Relaxed structures from a DFT study of SiMe3(NHSiMe3) adsorbed on bare α-MoO3(010)

They can include metastable forms and reference structures, such as a clean host or a free molecule. Learned potentials proposed many of the starting structures, and made any amorphous part.

A slab (C6H19Mo18NO54Si2), relaxed in r2SCAN+rVV10 with the first 27 atoms held:
100
Lattice="11.0355 0 0 0 11.7096 0 0 0 30" pbc="T T F"
O 2.753 3.767 5
O 6.432 3.767 5
O 10.111 3.767 5
O 2.753 7.671 5
O 6.432 7.671 5
O 10.111 7.671 5
O 2.753 11.574 5
O 6.432 11.574 5
O 10.111 11.574 5
Mo 2.754 3.602 6.657
Mo 6.432 3.602 6.657
Mo 10.111 3.602 6.657
Mo 2.754 7.505 6.657
Mo 6.432 7.505 6.657
Mo 10.111 7.505 6.657
Mo 2.754 11.409 6.657
Mo 6.432 11.409 6.657
Mo 10.111 11.409 6.657
O 2.754 1.868 6.876
O 6.432 1.868 6.876
O 10.111 1.868 6.876
O 2.754 5.771 6.876
O 6.432 5.771 6.876
O 10.111 5.771 6.876
O 2.754 9.674 6.876
O 6.432 9.674 6.876
O 10.111 9.674 6.876
O 0.915 3.899 7.19
O 4.594 3.901 7.197
O 8.27 3.902 7.194
O 0.915 7.802 7.195
O 4.594 7.799 7.195
O 8.271 7.802 7.198
O 0.914 11.704 7.196
O 4.592 11.706 7.192
O 8.272 11.704 7.192
O 2.752 3.901 9.023
O 6.43 3.901 9.039
O 10.113 3.9 9.018
O 2.756 7.804 9.034
O 6.432 7.804 9.032
O 10.112 7.803 9.019
O 2.753 11.704 9.031
O 6.432 11.707 9.017
O 10.11 11.706 9.039
O 0.914 2.025 9.345
O 4.591 2.02 9.34
O 8.274 2.028 9.312
O 0.913 5.928 9.337
O 4.595 9.831 9.326
O 4.594 5.93 9.378
O 8.273 5.923 9.354
O 0.913 9.831 9.359
O 8.272 9.84 9.36
Mo 0.915 0.288 9.573
Mo 4.593 0.283 9.562
Mo 8.267 0.295 9.559
Mo 0.913 4.192 9.563
Mo 4.589 4.186 9.571
Mo 8.274 4.184 9.562
Mo 0.915 8.091 9.567
Mo 4.593 8.096 9.571
Mo 8.274 8.098 9.553
O 0.926 0.136 11.233
O 4.608 0.116 11.221
O 8.235 0.168 11.222
O 0.908 4.035 11.223
O 4.562 3.994 11.226
O 8.301 3.999 11.22
O 0.916 7.913 11.225
O 8.299 7.916 11.211
O 4.597 7.972 11.236
H 6.6 6.076 12.099
H 9.562 10.002 12.302
H 9.657 6.409 12.81
C 6.413 5.807 13.142
H 6.467 4.719 13.219
H 10.53 8.912 13.299
C 9.924 9.82 13.315
H 5.391 6.106 13.384
H 6.957 11.344 13.545
H 6.618 8.612 13.61
H 10.574 10.656 13.589
C 9.402 6.124 13.833
H 9.514 5.04 13.918
N 7.45 8.342 14.12
Si 7.653 6.621 14.276
H 10.137 6.581 14.499
Si 8.5 9.667 14.525
C 7.466 11.22 14.503
H 8.084 0.398 14.656
H 6.707 11.198 15.289
C 7.322 6.08 16.037
H 7.433 4.997 16.136
C 9.221 9.367 16.224
H 6.309 6.346 16.345
H 9.814 8.45 16.257
H 9.882 10.19 16.509
H 8.017 6.552 16.735
H 8.436 9.287 16.979

A slab (C6H19Mo18NO54Si2), relaxed in r2SCAN+rVV10 with the first 27 atoms held:
100
Lattice="11.0355 0 0 0 11.7096 0 0 0 30" pbc="T T F"
O 2.753 3.767 5
O 6.432 3.767 5
O 10.111 3.767 5
O 2.753 7.671 5
O 6.432 7.671 5
O 10.111 7.671 5
O 2.753 11.574 5
O 6.432 11.574 5
O 10.111 11.574 5
Mo 2.754 3.602 6.657
Mo 6.432 3.602 6.657
Mo 10.111 3.602 6.657
Mo 2.754 7.505 6.657
Mo 6.432 7.505 6.657
Mo 10.111 7.505 6.657
Mo 2.754 11.409 6.657
Mo 6.432 11.409 6.657
Mo 10.111 11.409 6.657
O 2.754 1.868 6.876
O 6.432 1.868 6.876
O 10.111 1.868 6.876
O 2.754 5.771 6.876
O 6.432 5.771 6.876
O 10.111 5.771 6.876
O 2.754 9.674 6.876
O 6.432 9.674 6.876
O 10.111 9.674 6.876
O 0.916 3.901 7.199
O 4.591 3.901 7.198
O 8.272 3.899 7.189
O 0.916 7.798 7.199
O 4.592 7.798 7.198
O 8.271 7.801 7.194
O 0.915 11.707 7.192
O 4.593 11.705 7.193
O 8.271 11.706 7.191
O 2.753 3.903 9.044
O 6.436 3.903 9.018
O 10.11 3.901 9.019
O 2.752 7.801 9.044
O 6.431 7.803 9.036
O 10.112 7.802 9.021
O 2.754 11.705 9.03
O 6.434 11.704 9.024
O 10.109 11.706 9.02
O 0.914 2.022 9.334
O 4.594 2.021 9.329
O 8.271 2.025 9.345
O 8.273 5.93 9.345
O 0.915 9.835 9.315
O 4.591 9.83 9.336
O 8.273 9.829 9.343
O 0.914 5.929 9.388
O 4.592 5.928 9.379
Mo 0.913 0.287 9.557
Mo 4.596 0.286 9.56
Mo 8.272 0.286 9.563
Mo 0.911 4.186 9.571
Mo 4.599 4.185 9.569
Mo 8.273 4.191 9.564
Mo 0.91 8.103 9.559
Mo 4.594 8.095 9.576
Mo 8.272 8.091 9.567
O 0.896 0.117 11.217
O 4.609 0.131 11.221
O 8.275 0.123 11.223
O 0.878 3.982 11.225
O 4.64 3.985 11.222
O 8.276 4.03 11.223
O 8.285 7.933 11.227
O 0.874 7.984 11.226
O 4.605 7.962 11.239
H 2.612 6.042 12.077
H 10.619 6.34 12.761
H 2.943 10.79 12.97
H 2.736 4.625 13.129
C 2.799 5.715 13.103
H 3.821 6.004 13.359
H 1.081 8.651 13.513
H 10.755 4.905 13.772
C 10.86 5.993 13.768
H 4.844 8.504 13.835
C 2.679 10.934 14.02
H 1.67 11.351 14.055
N 1.672 8.225 14.215
Si 1.553 6.492 14.267
H 3.363 11.683 14.427
H 10.114 6.407 14.45
C 4.531 8.643 14.872
Si 2.792 9.328 14.96
H 5.232 9.333 15.348
H 4.622 7.682 15.382
C 1.918 5.914 16.007
H 1.87 4.824 16.058
H 2.915 6.211 16.341
H 1.192 6.316 16.717
C 2.346 9.602 16.757
H 1.334 10 16.852
H 3.035 10.311 17.222
H 2.394 8.67 17.325

A slab (C6H19Mo18NO54Si2), relaxed in r2SCAN+rVV10 with the first 27 atoms held:
100
Lattice="11.0355 0 0 0 11.7096 0 0 0 30" pbc="T T F"
O 2.753 3.767 5
O 6.432 3.767 5
O 10.111 3.767 5
O 2.753 7.671 5
O 6.432 7.671 5
O 10.111 7.671 5
O 2.753 11.574 5
O 6.432 11.574 5
O 10.111 11.574 5
Mo 2.754 3.602 6.657
Mo 6.432 3.602 6.657
Mo 10.111 3.602 6.657
Mo 2.754 7.505 6.657
Mo 6.432 7.505 6.657
Mo 10.111 7.505 6.657
Mo 2.754 11.409 6.657
Mo 6.432 11.409 6.657
Mo 10.111 11.409 6.657
O 2.754 1.868 6.876
O 6.432 1.868 6.876
O 10.111 1.868 6.876
O 2.754 5.771 6.876
O 6.432 5.771 6.876
O 10.111 5.771 6.876
O 2.754 9.674 6.876
O 6.432 9.674 6.876
O 10.111 9.674 6.876
O 0.914 3.898 7.193
O 4.594 3.899 7.192
O 8.272 3.897 7.196
O 0.916 7.805 7.196
O 4.592 7.803 7.197
O 8.271 7.801 7.19
O 0.915 11.705 7.198
O 4.592 11.703 7.194
O 8.271 11.707 7.195
O 2.755 3.901 9.018
O 6.434 3.897 9.031
O 10.111 3.899 9.041
O 2.755 7.803 9.038
O 6.434 7.804 9.024
O 10.109 7.803 9.018
O 2.754 11.708 9.03
O 6.43 11.707 9.03
O 10.11 11.706 9.024
O 4.591 2.024 9.331
O 0.913 5.928 9.317
O 4.595 5.924 9.342
O 8.272 5.928 9.344
O 8.272 9.83 9.335
O 0.914 2.033 9.351
O 8.272 2.023 9.364
O 0.914 9.827 9.362
O 4.592 9.833 9.371
Mo 0.912 0.292 9.554
Mo 4.592 0.288 9.57
Mo 8.269 0.283 9.567
Mo 0.919 4.195 9.56
Mo 4.593 4.187 9.562
Mo 8.271 4.191 9.574
Mo 0.912 8.087 9.563
Mo 4.596 8.09 9.57
Mo 8.273 8.094 9.564
O 0.896 0.123 11.213
O 8.258 0.098 11.224
O 4.589 0.156 11.234
O 4.579 4.02 11.222
O 8.258 4.042 11.234
O 0.952 4.061 11.224
O 0.886 7.896 11.22
O 4.62 7.905 11.226
O 8.279 7.939 11.224
H 2.573 9.999 12.13
H 10.617 2.204 12.321
H 10.52 10.282 12.697
H 9.602 1.074 13.224
H 2.683 8.618 13.224
C 2.715 9.709 13.174
C 10.2 1.984 13.306
H 3.719 10.023 13.471
H 9.532 2.806 13.575
H 2.438 0.776 13.687
H 2.066 3.528 13.717
C 10.724 9.971 13.722
H 10.616 8.884 13.772
N 1.603 0.487 14.181
Si 1.409 10.47 14.269
H 9.952 10.405 14.362
Si 0.525 1.79 14.581
C 1.54 3.354 14.659
H 0.906 4.225 14.84
H 2.284 3.305 15.458
C 1.653 9.873 16.027
H 1.546 8.787 16.083
H 10.177 0.496 16.198
C 10.759 1.42 16.229
H 2.647 10.135 16.395
H 10.075 2.224 16.51
H 0.919 10.316 16.703
H 0.47 1.319 17.02

A slab (C6H19Mo18NO54Si2), relaxed in r2SCAN+rVV10 with the first 27 atoms held:
100
Lattice="11.0355 0 0 0 11.7096 0 0 0 30" pbc="T T F"
O 2.753 3.767 5
O 6.432 3.767 5
O 10.111 3.767 5
O 2.753 7.671 5
O 6.432 7.671 5
O 10.111 7.671 5
O 2.753 11.574 5
O 6.432 11.574 5
O 10.111 11.574 5
Mo 2.754 3.602 6.657
Mo 6.432 3.602 6.657
Mo 10.111 3.602 6.657
Mo 2.754 7.505 6.657
Mo 6.432 7.505 6.657
Mo 10.111 7.505 6.657
Mo 2.754 11.409 6.657
Mo 6.432 11.409 6.657
Mo 10.111 11.409 6.657
O 2.754 1.868 6.876
O 6.432 1.868 6.876
O 10.111 1.868 6.876
O 2.754 5.771 6.876
O 6.432 5.771 6.876
O 10.111 5.771 6.876
O 2.754 9.674 6.876
O 6.432 9.674 6.876
O 10.111 9.674 6.876
O 0.915 3.898 7.198
O 4.592 3.897 7.193
O 8.272 3.9 7.194
O 0.914 7.801 7.196
O 4.593 7.803 7.193
O 8.272 7.8 7.196
O 0.916 11.705 7.196
O 4.592 11.706 7.197
O 8.271 11.705 7.191
O 2.757 3.9 9.03
O 6.432 3.901 9.017
O 10.11 3.9 9.029
O 2.754 7.803 9.023
O 6.432 7.802 9.027
O 10.111 7.801 9.043
O 2.754 11.706 9.039
O 6.432 11.707 9.029
O 10.11 11.705 9.023
O 8.272 2.024 9.335
O 0.915 5.93 9.349
O 4.592 5.928 9.326
O 0.913 9.829 9.342
O 4.594 9.829 9.35
O 8.272 9.833 9.341
O 0.913 2.022 9.35
O 4.593 2.027 9.362
O 8.273 5.927 9.363
Mo 0.912 0.284 9.567
Mo 4.594 0.286 9.573
Mo 8.272 0.288 9.565
Mo 0.916 4.19 9.556
Mo 4.598 4.194 9.561
Mo 8.269 4.186 9.565
Mo 0.917 8.093 9.569
Mo 4.593 8.091 9.562
Mo 8.27 8.097 9.572
O 0.887 0.113 11.226
O 4.609 0.114 11.23
O 8.275 0.134 11.225
O 0.906 4.02 11.215
O 8.242 4.004 11.222
O 4.618 4.056 11.224
O 0.945 7.936 11.23
O 4.588 7.917 11.221
O 8.248 7.95 11.232
H 10.285 5.788 12.201
H 2.91 2.532 12.345
H 10.393 2.638 12.762
C 9.982 5.911 13.243
H 1.731 1.579 13.252
C 2.679 2.115 13.328
H 8.89 5.917 13.273
H 3.458 1.388 13.574
H 10.325 6.895 13.572
H 8.989 2.819 13.818
C 10.081 2.865 13.783
H 4.443 4.886 13.78
H 1.722 5.478 13.796
N 1.372 4.641 14.245
Si 10.671 4.556 14.329
H 10.463 2.075 14.433
Si 2.595 3.465 14.624
C 4.229 4.361 14.714
H 5.05 3.66 14.885
H 4.237 5.093 15.524
H 8.993 4.793 16.138
C 10.084 4.833 16.085
H 1.216 2.154 16.234
C 2.18 2.668 16.264
H 2.936 1.923 16.527
H 10.405 5.809 16.456
H 10.481 4.073 16.761
H 2.141 3.408 17.066
